Relaxed structures: Hg2PbP2

Hydrostatic pressure was applied to Hg2PbP2. The atoms and the lattice relaxed at each pressure.

Hg2PbP2 (P-4m2), at 1.5 GPa, relaxed in PBE:
{"group": "P-4m2", "cell": {"a": 3.868, "c": 7.846}, "sites": [["Hg", "2g", 0, 0.5, 0.1556], ["P", "2g", 0, 0.5, 0.7948], ["Pb", "1d", 0, 0, 0.5]]}

Hg2PbP2 (P-4m2), at 3 GPa, relaxed in PBE:
{"group": "P-4m2", "cell": {"a": 3.835, "c": 7.804}, "sites": [["Hg", "2g", 0, 0.5, 0.1558], ["P", "2g", 0, 0.5, 0.7954], ["Pb", "1d", 0, 0, 0.5]]}

Hg2PbP2 (P-4m2), at 6 GPa, relaxed in PBE:
{"group": "P-4m2", "cell": {"a": 3.783, "c": 7.716}, "sites": [["Hg", "2g", 0, 0.5, 0.1563], ["P", "2g", 0, 0.5, 0.7963], ["Pb", "1d", 0, 0, 0.5]]}
